Relaxed structures: P63/mmc Cr2AlC(0001) on Pm-3m LaZn(110)

20 cells of Cr2AlC(0001) on 7 of LaZn(110), with [1-210] along [2-21]; the film is strained by +1.0% and −1.0% in the plane and −0.2% along its normal. The learned potential PET-MAD placed the film on the substrate, for up to three pairs of terminations. DFT then relaxed up to 6 Å on each side of the interface, with the rest of the substrate held and the rest of the film rigid, and the same atoms of each slab alone.

The interface (40 Al, 40 C, 80 Cr, 35 La and 35 Zn atoms), relaxed in r2SCAN+rVV10:
230
Lattice="3.7364 10.5681 0 -11.2092 5.2841 0 0 0 38.4" pbc="T T F"
La -7.474 5.269 7.401
La -3.737 5.269 7.401
La -0.001 5.269 7.401
La -7.474 10.553 7.401
La -3.737 10.553 7.401
La -0.001 10.554 7.401
La -7.474 15.838 7.401
Zn -1.864 2.626 7.533
Zn -9.337 7.91 7.533
Zn -5.6 7.91 7.533
Zn -1.864 7.91 7.533
Zn 1.872 7.91 7.533
Zn -5.6 13.194 7.533
Zn -1.864 13.194 7.533
Zn -9.336 5.289 9.911
Zn -5.599 5.289 9.911
Zn -1.863 5.289 9.911
Zn -9.336 10.573 9.911
Zn -5.599 10.573 9.911
Zn -1.863 10.573 9.911
Zn 1.873 10.573 9.911
La -3.735 2.642 10.084
La 0.002 2.642 10.084
La -7.471 7.926 10.084
La -3.735 7.926 10.084
La 0.002 7.926 10.084
La -7.471 13.21 10.084
La -3.735 13.21 10.084
La 0 0 12.636
Zn -5.605 2.642 12.636
Zn -1.868 2.642 12.636
La -7.473 5.284 12.636
La -3.736 5.284 12.636
La 0 5.284 12.636
Zn -9.341 7.926 12.636
Zn -5.605 7.926 12.636
Zn -1.868 7.926 12.636
Zn 1.868 7.926 12.636
La -7.473 10.568 12.636
La -3.736 10.568 12.636
La 0 10.568 12.636
Zn -5.605 13.21 12.636
Zn -9.336 5.261 15.139
Zn -5.652 5.26 15.214
Zn -1.883 5.297 15.195
Zn 1.86 5.329 15.187
Zn -5.623 10.559 15.158
Zn -1.797 10.584 15.193
Zn 1.833 10.607 15.192
La 0.029 2.636 15.302
La -7.49 7.924 15.29
La -3.754 13.188 15.299
La -3.732 2.682 15.407
La -3.71 7.914 15.364
La -7.447 13.21 15.355
La 0.01 7.992 15.492
La -0.067 5.504 17.761
La -7.417 10.241 17.827
La -3.734 10.635 17.764
La -7.558 15.586 17.838
La -3.78 5.095 17.942
La -7.603 5.664 17.863
La -0.015 10.834 18.036
Zn 2.037 7.649 18.232
Zn -9.799 7.954 18.246
Zn -5.171 7.997 18.248
Zn -2.046 7.98 18.225
Zn -5.552 13.262 18.186
Zn -1.304 2.659 18.276
Zn -2.619 13.466 18.27
Cr -7.175 12.097 20.248
Cr -3.468 7.803 20.336
Cr -0.606 8.351 20.332
Cr -5.313 9.885 20.302
Cr -2.452 10.434 20.345
Cr -4.315 12.601 20.316
Cr -6.188 14.703 20.347
Cr -0.642 1.015 20.373
Cr -5.246 2.531 20.41
Cr -2.517 3.066 20.416
Cr 0.295 3.586 20.381
Cr -7.127 4.623 20.402
Cr -4.389 5.171 20.417
Cr -1.592 5.715 20.353
Cr 1.268 6.239 20.352
Cr -9.038 6.789 20.392
Cr -6.246 7.269 20.386
Cr 2.161 8.925 20.372
Cr -8.164 9.364 20.367
Cr 0.332 10.993 20.416
C -8.388 11.002 21.343
C -5.607 11.522 21.276
C -7.471 13.657 21.346
C -2.809 4.661 21.431
C -0.01 5.194 21.378
C -10.283 5.721 21.382
C -7.484 6.226 21.418
C -4.692 6.779 21.424
C -1.879 7.307 21.368
C 0.94 7.825 21.383
C -6.562 8.879 21.376
C -3.748 9.402 21.358
C -0.932 9.911 21.417
C 1.896 10.479 21.434
C -2.789 12.034 21.375
C -4.663 14.153 21.404
C -3.734 2.016 21.467
C -0.952 2.568 21.451
C -5.604 4.098 21.466
C -9.372 8.348 21.459
Cr 2.513 7.298 22.438
Cr -6.847 10.491 22.41
Cr -4.071 10.991 22.416
Cr -5.92 13.083 22.425
Cr -2.18 1.484 22.516
Cr 0.607 2.005 22.506
Cr -4.047 3.6 22.531
Cr -1.249 4.155 22.495
Cr 1.55 4.679 22.475
Cr -8.728 5.174 22.48
Cr -5.925 5.71 22.508
Cr -3.122 6.259 22.479
Cr -0.315 6.778 22.451
Cr -7.788 7.829 22.49
Cr -4.997 8.369 22.47
Cr -2.196 8.869 22.457
Cr 0.627 9.395 22.49
Cr 3.447 9.94 22.468
Cr -1.258 11.505 22.495
Cr -3.123 13.602 22.494
Al 1.235 6.268 24.549
Al -8.1 9.438 24.547
Al -5.315 9.964 24.544
Al -7.174 12.062 24.542
Al -4.382 12.578 24.549
Al -0.628 0.957 24.574
Al -5.31 2.545 24.572
Al -2.49 3.089 24.576
Al 0.305 3.623 24.561
Al -7.179 4.66 24.563
Al -4.368 5.206 24.57
Al -1.567 5.739 24.561
Al -9.041 6.779 24.565
Al -6.242 7.317 24.563
Al -3.443 7.846 24.557
Al -0.644 8.367 24.553
Al 2.18 8.89 24.554
Al -2.523 10.475 24.551
Al 0.295 11.003 24.569
Al -6.235 14.694 24.552
Cr -2.185 1.486 26.635
Cr 0.618 2.014 26.635
Cr -4.053 3.599 26.635
Cr -1.251 4.128 26.635
Cr 1.552 4.656 26.635
Cr -8.723 5.184 26.635
Cr -5.921 5.713 26.635
Cr -3.119 6.241 26.635
Cr -0.316 6.77 26.635
Cr 2.486 7.298 26.635
Cr -7.789 7.826 26.635
Cr -4.987 8.355 26.635
Cr -2.185 8.883 26.635
Cr 0.618 9.412 26.635
Cr 3.42 9.94 26.635
Cr -6.855 10.469 26.635
Cr -4.053 10.997 26.635
Cr -1.251 11.525 26.635
Cr -5.921 13.111 26.635
Cr -3.119 13.639 26.635
C -3.74 2.011 27.715
C -0.937 2.539 27.715
C -5.608 4.125 27.715
C -2.806 4.653 27.715
C -0.003 5.181 27.715
C -10.278 5.71 27.715
C -7.476 6.238 27.715
C -4.674 6.767 27.715
C -1.871 7.295 27.715
C 0.931 7.823 27.715
C -9.344 8.352 27.715
C -6.542 8.88 27.715
C -3.74 9.409 27.715
C -0.937 9.937 27.715
C 1.865 10.465 27.715
C -8.41 10.994 27.715
C -5.608 11.522 27.715
C -2.805 12.051 27.715
C -7.476 13.636 27.715
C -4.674 14.164 27.715
Cr -0.624 0.95 28.773
Cr -5.294 2.535 28.773
Cr -2.492 3.064 28.773
Cr 0.31 3.592 28.773
Cr -7.163 4.649 28.773
Cr -4.36 5.177 28.773
Cr -1.558 5.706 28.773
Cr 1.244 6.234 28.773
Cr -9.031 6.763 28.773
Cr -6.228 7.291 28.773
Cr -3.426 7.819 28.773
Cr -0.624 8.348 28.773
Cr 2.179 8.876 28.773
Cr -8.097 9.405 28.773
Cr -5.294 9.933 28.773
Cr -2.492 10.461 28.773
Cr 0.31 10.99 28.773
Cr -7.163 12.047 28.773
Cr -4.36 12.575 28.773
Cr -6.228 14.689 28.773
Al -2.181 1.478 30.946
Al 0.621 2.006 30.946
Al -4.049 3.591 30.946
Al -1.247 4.12 30.946
Al 1.555 4.648 30.946
Al -8.72 5.176 30.946
Al -5.917 5.705 30.946
Al -3.115 6.233 30.946
Al -0.313 6.762 30.946
Al 2.489 7.29 30.946
Al -7.786 7.818 30.946
Al -4.983 8.347 30.946
Al -2.181 8.875 30.946
Al 0.621 9.404 30.946
Al 3.424 9.932 30.946
Al -6.851 10.46 30.946
Al -4.049 10.989 30.946
Al -1.247 11.517 30.946
Al -5.917 13.102 30.946
Al -3.115 13.631 30.946

The strained slab of P63/mmc Cr2AlC(0001) alone (40 Al, 40 C and 80 Cr atoms), relaxed in r2SCAN+rVV10:
160
Lattice="3.7364 10.5681 0 -11.2092 5.2841 0 0 0 24" pbc="T T F"
Cr -0.637 0.952 6.738
Cr -5.307 2.537 6.738
Cr -2.504 3.065 6.738
Cr 0.297 3.593 6.738
Cr -7.175 4.65 6.738
Cr -4.373 5.179 6.738
Cr -1.57 5.707 6.738
Cr 1.232 6.236 6.738
Cr -9.043 6.764 6.738
Cr -6.241 7.293 6.738
Cr -3.439 7.821 6.738
Cr -0.636 8.349 6.738
Cr 2.166 8.878 6.738
Cr -8.109 9.406 6.738
Cr -5.307 9.934 6.738
Cr -2.505 10.463 6.738
Cr 0.298 10.991 6.738
Cr -7.175 12.048 6.738
Cr -4.373 12.576 6.738
Cr -6.241 14.69 6.738
C -3.753 2.012 7.742
C -0.95 2.54 7.743
C -5.621 4.125 7.742
C -2.819 4.654 7.741
C -0.016 5.182 7.742
C -10.291 5.71 7.742
C -7.489 6.239 7.742
C -4.687 6.767 7.742
C -1.885 7.296 7.742
C 0.918 7.824 7.742
C -9.357 8.352 7.741
C -6.555 8.881 7.742
C -3.753 9.409 7.742
C -0.951 9.938 7.742
C 1.852 10.466 7.742
C -8.423 10.995 7.742
C -5.621 11.523 7.742
C -2.819 12.051 7.742
C -7.489 13.636 7.742
C -4.687 14.165 7.742
Cr -2.196 1.483 8.83
Cr 0.607 2.011 8.829
Cr -4.064 3.596 8.829
Cr -1.262 4.125 8.829
Cr 1.54 4.653 8.829
Cr -8.735 5.182 8.829
Cr -5.932 5.71 8.829
Cr -3.13 6.238 8.829
Cr -0.328 6.767 8.829
Cr 2.474 7.295 8.829
Cr -7.801 7.824 8.829
Cr -4.998 8.352 8.829
Cr -2.196 8.88 8.829
Cr 0.606 9.409 8.829
Cr 3.409 9.937 8.829
Cr -6.867 10.466 8.829
Cr -4.064 10.994 8.829
Cr -1.262 11.522 8.829
Cr -5.932 13.108 8.829
Cr -3.13 13.636 8.829
Al -0.647 0.968 10.915
Al -5.318 2.553 10.915
Al -2.516 3.081 10.915
Al 0.287 3.61 10.915
Al -7.186 4.666 10.915
Al -4.384 5.195 10.915
Al -1.581 5.723 10.915
Al 1.221 6.252 10.915
Al -9.054 6.78 10.915
Al -6.252 7.308 10.915
Al -3.45 7.837 10.915
Al -0.647 8.365 10.915
Al 2.155 8.894 10.915
Al -8.12 9.422 10.915
Al -5.318 9.95 10.915
Al -2.515 10.479 10.915
Al 0.287 11.007 10.915
Al -7.186 12.064 10.915
Al -4.384 12.592 10.915
Al -6.252 14.706 10.915
Cr -2.196 1.483 12.996
Cr 0.606 2.012 12.996
Cr -4.065 3.597 12.996
Cr -1.262 4.125 12.996
Cr 1.54 4.654 12.996
Cr -8.735 5.182 12.996
Cr -5.933 5.71 12.996
Cr -3.13 6.239 12.996
Cr -0.328 6.767 12.996
Cr 2.474 7.296 12.996
Cr -7.801 7.824 12.996
Cr -4.999 8.352 12.996
Cr -2.196 8.881 12.996
Cr 0.606 9.409 12.996
Cr 3.408 9.938 12.996
Cr -6.867 10.466 12.996
Cr -4.064 10.995 12.996
Cr -1.262 11.523 12.996
Cr -5.933 13.108 12.996
Cr -3.13 13.637 12.996
C -3.751 2.009 14.077
C -0.949 2.537 14.077
C -5.619 4.122 14.077
C -2.817 4.651 14.077
C -0.015 5.179 14.077
C -10.29 5.707 14.077
C -7.488 6.236 14.077
C -4.685 6.764 14.077
C -1.883 7.293 14.077
C 0.919 7.821 14.077
C -9.356 8.35 14.077
C -6.553 8.878 14.077
C -3.751 9.406 14.077
C -0.949 9.935 14.077
C 1.853 10.463 14.077
C -8.422 10.992 14.077
C -5.619 11.52 14.077
C -2.817 12.048 14.077
C -7.488 13.633 14.077
C -4.685 14.162 14.077
Cr -0.635 0.948 15.134
Cr -5.306 2.533 15.134
Cr -2.504 3.061 15.134
Cr 0.299 3.59 15.134
Cr -7.174 4.647 15.134
Cr -4.372 5.175 15.134
Cr -1.569 5.703 15.134
Cr 1.233 6.232 15.134
Cr -9.042 6.76 15.134
Cr -6.24 7.289 15.134
Cr -3.438 7.817 15.134
Cr -0.635 8.345 15.134
Cr 2.167 8.874 15.134
Cr -8.108 9.402 15.134
Cr -5.306 9.931 15.134
Cr -2.504 10.459 15.134
Cr 0.299 10.987 15.134
Cr -7.174 12.044 15.134
Cr -4.372 12.573 15.134
Cr -6.24 14.686 15.134
Al -2.193 1.475 17.308
Al 0.61 2.004 17.308
Al -4.061 3.589 17.308
Al -1.259 4.117 17.308
Al 1.544 4.646 17.308
Al -8.731 5.174 17.308
Al -5.929 5.702 17.308
Al -3.127 6.231 17.308
Al -0.325 6.759 17.308
Al 2.478 7.288 17.308
Al -7.797 7.816 17.308
Al -4.995 8.345 17.308
Al -2.193 8.873 17.308
Al 0.61 9.401 17.308
Al 3.412 9.93 17.308
Al -6.863 10.458 17.308
Al -4.061 10.986 17.308
Al -1.259 11.515 17.308
Al -5.929 13.1 17.308
Al -3.127 13.629 17.308

The interface (40 Al, 40 C, 80 Cr, 35 La and 35 Zn atoms), relaxed in r2SCAN+rVV10:
230
Lattice="3.7364 10.5681 0 -11.2092 5.2841 0 0 0 38.4" pbc="T T F"
La -7.474 5.269 7.409
La -3.737 5.269 7.409
La -0.001 5.269 7.409
La -7.474 10.553 7.409
La -3.737 10.553 7.409
La -0.001 10.554 7.409
La -7.474 15.838 7.409
Zn -1.864 2.626 7.541
Zn -9.337 7.91 7.541
Zn -5.6 7.91 7.541
Zn -1.864 7.91 7.541
Zn 1.872 7.91 7.541
Zn -5.6 13.194 7.541
Zn -1.864 13.194 7.541
Zn -9.336 5.289 9.918
Zn -5.599 5.289 9.918
Zn -1.863 5.289 9.918
Zn -9.336 10.573 9.918
Zn -5.599 10.573 9.918
Zn -1.863 10.573 9.918
Zn 1.873 10.573 9.918
La -3.735 2.642 10.091
La 0.002 2.642 10.091
La -7.471 7.926 10.091
La -3.735 7.926 10.091
La 0.002 7.926 10.091
La -7.471 13.21 10.091
La -3.735 13.21 10.091
La 0 0 12.644
Zn -5.605 2.642 12.644
Zn -1.868 2.642 12.644
La -7.473 5.284 12.644
La -3.736 5.284 12.644
La 0 5.284 12.644
Zn -9.341 7.926 12.644
Zn -5.605 7.926 12.644
Zn -1.868 7.926 12.644
Zn 1.868 7.926 12.644
La -7.473 10.568 12.644
La -3.736 10.568 12.644
La 0 10.568 12.644
Zn -5.605 13.21 12.644
Zn -1.869 5.326 15.11
Zn -5.618 10.58 15.126
Zn -9.393 5.284 15.169
Zn -5.538 5.301 15.194
Zn 1.851 5.276 15.203
Zn -1.836 10.641 15.209
Zn 1.85 10.562 15.203
La -3.703 2.641 15.337
La -7.445 7.923 15.294
La -3.726 7.992 15.327
La 0.006 2.659 15.356
La 0 7.966 15.357
La -7.445 13.191 15.362
La -3.698 13.266 15.362
La -3.551 5.29 17.794
La -7.474 5.606 17.846
La -0.168 5.575 17.805
La -7.43 10.107 17.759
La -3.85 10.871 17.757
La -7.562 15.535 17.787
La -0.099 10.75 17.96
Zn -1.434 2.616 18.313
Zn -5.775 3.012 18.286
Zn -9.753 7.886 18.308
Zn 2.27 7.431 18.381
Zn -5.178 7.939 18.42
Zn -2.233 8.19 18.365
Zn -6.049 12.934 18.458
Al -0.759 7.911 20.524
Al -5.497 9.533 20.511
Al -0.94 0.693 20.635
Al -2.828 2.647 20.56
Al 0.067 3.26 20.57
Al -7.372 4.236 20.637
Al -4.715 4.677 20.621
Al -1.793 5.251 20.586
Al 1.184 5.891 20.593
Al -9.258 6.329 20.556
Al -6.432 6.868 20.608
Al -3.638 7.337 20.561
Al 1.962 8.645 20.587
Al -8.374 8.914 20.565
Al -2.609 9.962 20.569
Al -7.358 11.713 20.564
Al -4.586 12.181 20.592
Al -1.798 12.543 20.607
Al -6.444 14.351 20.622
Al 0.096 10.584 20.843
Cr -0.516 6.335 22.648
Cr -5.185 7.921 22.641
Cr -2.378 8.432 22.645
Cr -7.06 10.037 22.615
Cr -4.251 10.56 22.633
Cr 0.414 1.594 22.666
Cr -4.268 3.143 22.677
Cr -1.465 3.675 22.661
Cr 1.349 4.233 22.653
Cr -8.93 4.764 22.686
Cr -6.122 5.277 22.695
Cr -3.329 5.791 22.651
Cr 2.293 6.896 22.663
Cr -7.993 7.394 22.66
Cr 0.416 8.966 22.708
Cr 3.213 9.535 22.686
Cr -1.47 11.076 22.73
Cr 1.343 11.623 22.738
Cr -6.127 12.694 22.654
Cr -3.322 13.205 22.663
C -5.816 3.688 23.744
C -3.017 4.21 23.726
C -0.211 4.748 23.71
C -10.48 5.295 23.743
C -7.679 5.814 23.741
C -4.877 6.337 23.727
C -2.077 6.848 23.711
C 0.732 7.38 23.739
C -9.544 7.932 23.723
C -6.744 8.454 23.701
C -3.942 8.969 23.702
C -8.609 10.574 23.703
C -5.813 11.089 23.694
C -3.029 11.615 23.741
C -7.673 13.219 23.732
C -4.878 13.736 23.73
C -1.133 2.115 23.755
C -1.151 9.484 23.757
C 1.659 10.034 23.771
C -0.22 12.143 23.776
Cr -0.82 0.53 24.819
Cr -2.702 2.642 24.818
Cr 0.113 3.174 24.797
Cr -7.372 4.22 24.805
Cr -4.564 4.75 24.802
Cr -1.763 5.271 24.785
Cr 1.042 5.8 24.788
Cr -9.232 6.347 24.803
Cr -6.431 6.876 24.794
Cr -3.631 7.384 24.783
Cr -0.836 7.896 24.8
Cr 1.981 8.443 24.811
Cr -8.294 8.989 24.78
Cr -5.502 9.508 24.769
Cr -2.718 10.014 24.8
Cr 0.095 10.548 24.831
Cr -7.361 11.613 24.777
Cr -4.576 12.14 24.787
Cr -1.779 12.674 24.816
Cr -6.43 14.263 24.804
Al 0.423 1.567 26.878
Al -4.247 3.152 26.878
Al -1.445 3.681 26.878
Al 1.357 4.209 26.878
Al -8.918 4.737 26.878
Al -6.116 5.266 26.878
Al -3.313 5.794 26.878
Al -0.511 6.323 26.878
Al 2.291 6.851 26.878
Al -7.984 7.379 26.878
Al -5.182 7.908 26.878
Al -2.379 8.436 26.878
Al 0.423 8.965 26.878
Al 3.225 9.493 26.878
Al -7.05 10.021 26.878
Al -4.247 10.55 26.878
Al -1.445 11.078 26.878
Al 1.357 11.607 26.878
Al -6.116 12.664 26.878
Al -3.313 13.192 26.878
Cr -0.823 0.518 28.977
Cr -2.691 2.632 28.977
Cr 0.111 3.16 28.977
Cr -7.362 4.217 28.977
Cr -4.559 4.745 28.977
Cr -1.757 5.274 28.977
Cr 1.045 5.802 28.977
Cr -9.23 6.33 28.977
Cr -6.428 6.859 28.977
Cr -3.625 7.387 28.977
Cr -0.823 7.916 28.977
Cr 1.979 8.444 28.977
Cr -8.296 8.973 28.977
Cr -5.493 9.501 28.977
Cr -2.691 10.029 28.977
Cr 0.111 10.558 28.977
Cr -7.362 11.615 28.977
Cr -4.559 12.143 28.977
Cr -1.757 12.671 28.977
Cr -6.427 14.257 28.977
C -1.139 2.107 30.072
C -5.81 3.692 30.072
C -3.007 4.22 30.072
C -0.205 4.749 30.072
C -10.48 5.277 30.072
C -7.678 5.806 30.072
C -4.875 6.334 30.072
C -2.073 6.862 30.072
C 0.729 7.391 30.072
C -9.546 7.919 30.072
C -6.744 8.447 30.072
C -3.941 8.976 30.072
C -1.139 9.504 30.072
C 1.663 10.033 30.072
C -8.612 10.561 30.072
C -5.81 11.09 30.072
C -3.007 11.618 30.072
C -0.205 12.146 30.072
C -7.678 13.203 30.072
C -4.875 13.732 30.072
Cr 0.415 1.581 31.083
Cr -4.255 3.166 31.083
Cr -1.453 3.695 31.083
Cr 1.349 4.223 31.083
Cr -8.926 4.752 31.083
Cr -6.123 5.28 31.083
Cr -3.321 5.808 31.083
Cr -0.519 6.337 31.083
Cr 2.284 6.865 31.083
Cr -7.992 7.394 31.083
Cr -5.189 7.922 31.083
Cr -2.387 8.45 31.083
Cr 0.415 8.979 31.083
Cr 3.218 9.507 31.083
Cr -7.058 10.036 31.083
Cr -4.255 10.564 31.083
Cr -1.453 11.092 31.083
Cr 1.349 11.621 31.083
Cr -6.123 12.678 31.083
Cr -3.321 13.206 31.083

The strained slab of P63/mmc Cr2AlC(0001) alone (40 Al, 40 C and 80 Cr atoms), relaxed in r2SCAN+rVV10:
160
Lattice="3.7364 10.5681 0 -11.2092 5.2841 0 0 0 24" pbc="T T F"
Al -0.689 0.565 6.82
Al -2.562 2.681 6.821
Al 0.24 3.212 6.823
Al -7.233 4.266 6.821
Al -4.429 4.794 6.821
Al -1.628 5.324 6.821
Al 1.177 5.85 6.822
Al -9.098 6.377 6.82
Al -6.298 6.906 6.82
Al -3.497 7.436 6.821
Al -0.694 7.964 6.821
Al 2.11 8.493 6.822
Al -8.165 9.022 6.823
Al -5.363 9.549 6.821
Al -2.561 10.076 6.82
Al 0.242 10.603 6.819
Al -7.231 11.663 6.822
Al -4.431 12.191 6.821
Al -1.627 12.72 6.821
Al -6.299 14.305 6.823
Cr -2.249 1.091 8.89
Cr 0.554 1.621 8.891
Cr -4.117 3.206 8.893
Cr -1.315 3.734 8.894
Cr 1.488 4.263 8.894
Cr -8.788 4.79 8.893
Cr -5.986 5.319 8.893
Cr -3.183 5.847 8.893
Cr -0.381 6.375 8.893
Cr 2.421 6.904 8.894
Cr -7.854 7.433 8.893
Cr -5.052 7.961 8.894
Cr -2.249 8.489 8.893
Cr 0.553 9.017 8.893
Cr 3.356 9.546 8.894
Cr -6.919 10.075 8.894
Cr -4.118 10.603 8.893
Cr -1.315 11.131 8.891
Cr -5.986 12.716 8.895
Cr -3.184 13.245 8.893
C -1.002 2.146 9.962
C -5.673 3.731 9.963
C -2.871 4.26 9.963
C -0.068 4.788 9.964
C -10.343 5.317 9.963
C -7.541 5.845 9.963
C -4.739 6.373 9.964
C -1.936 6.902 9.963
C 0.866 7.43 9.964
C -9.409 7.959 9.963
C -6.607 8.487 9.964
C -3.804 9.015 9.963
C -1.002 9.544 9.962
C 1.8 10.072 9.963
C -8.475 10.601 9.965
C -5.673 11.129 9.964
C -2.87 11.657 9.962
C -0.068 12.186 9.961
C -7.541 13.243 9.965
C -4.739 13.771 9.964
Cr -0.69 0.56 11.029
Cr -2.558 2.672 11.029
Cr 0.244 3.201 11.03
Cr -7.229 4.258 11.03
Cr -4.427 4.787 11.03
Cr -1.625 5.315 11.03
Cr 1.178 5.844 11.031
Cr -9.097 6.372 11.03
Cr -6.295 6.9 11.03
Cr -3.493 7.429 11.03
Cr -0.69 7.957 11.03
Cr 2.112 8.486 11.03
Cr -8.163 9.014 11.03
Cr -5.36 9.542 11.031
Cr -2.558 10.071 11.029
Cr 0.244 10.6 11.029
Cr -7.229 11.656 11.031
Cr -4.426 12.184 11.03
Cr -1.624 12.712 11.029
Cr -6.295 14.299 11.031
Al -2.24 1.077 13.107
Al 0.563 1.605 13.107
Al -4.108 3.191 13.107
Al -1.306 3.719 13.107
Al 1.497 4.247 13.107
Al -8.778 4.776 13.107
Al -5.976 5.304 13.107
Al -3.174 5.832 13.107
Al -0.371 6.361 13.107
Al 2.431 6.889 13.107
Al -7.844 7.418 13.107
Al -5.042 7.946 13.107
Al -2.24 8.475 13.107
Al 0.563 9.003 13.107
Al 3.365 9.531 13.107
Al -6.91 10.06 13.107
Al -4.108 10.588 13.107
Al -1.306 11.117 13.107
Al -5.976 12.702 13.107
Al -3.174 13.23 13.107
Cr -0.683 0.556 15.206
Cr -2.551 2.67 15.206
Cr 0.251 3.198 15.206
Cr -7.222 4.255 15.206
Cr -4.42 4.784 15.206
Cr -1.617 5.312 15.206
Cr 1.185 5.84 15.206
Cr -9.09 6.369 15.206
Cr -6.288 6.897 15.206
Cr -3.486 7.426 15.206
Cr -0.683 7.954 15.206
Cr 2.119 8.482 15.206
Cr -8.156 9.011 15.206
Cr -5.354 9.539 15.206
Cr -2.551 10.068 15.206
Cr 0.251 10.596 15.206
Cr -7.222 11.653 15.206
Cr -4.42 12.181 15.206
Cr -1.617 12.71 15.206
Cr -6.288 14.295 15.206
C -1 2.145 16.301
C -5.67 3.73 16.301
C -2.868 4.259 16.301
C -0.065 4.787 16.301
C -10.341 5.315 16.301
C -7.538 5.844 16.301
C -4.736 6.372 16.301
C -1.934 6.901 16.301
C 0.869 7.429 16.301
C -9.406 7.957 16.301
C -6.604 8.486 16.301
C -3.802 9.014 16.301
C -1 9.543 16.301
C 1.803 10.071 16.301
C -8.472 10.6 16.301
C -5.67 11.128 16.301
C -2.868 11.656 16.301
C -0.065 12.185 16.301
C -7.538 13.242 16.301
C -4.736 13.77 16.301
Cr -2.247 1.091 17.312
Cr 0.555 1.619 17.312
Cr -4.116 3.204 17.312
Cr -1.313 3.733 17.312
Cr 1.489 4.261 17.312
Cr -8.786 4.79 17.312
Cr -5.984 5.318 17.312
Cr -3.182 5.847 17.312
Cr -0.379 6.375 17.312
Cr 2.423 6.903 17.312
Cr -7.852 7.432 17.312
Cr -5.05 7.96 17.312
Cr -2.247 8.489 17.312
Cr 0.555 9.017 17.312
Cr 3.357 9.545 17.312
Cr -6.918 10.074 17.312
Cr -4.116 10.602 17.312
Cr -1.313 11.131 17.312
Cr -5.984 12.716 17.312
Cr -3.181 13.244 17.312
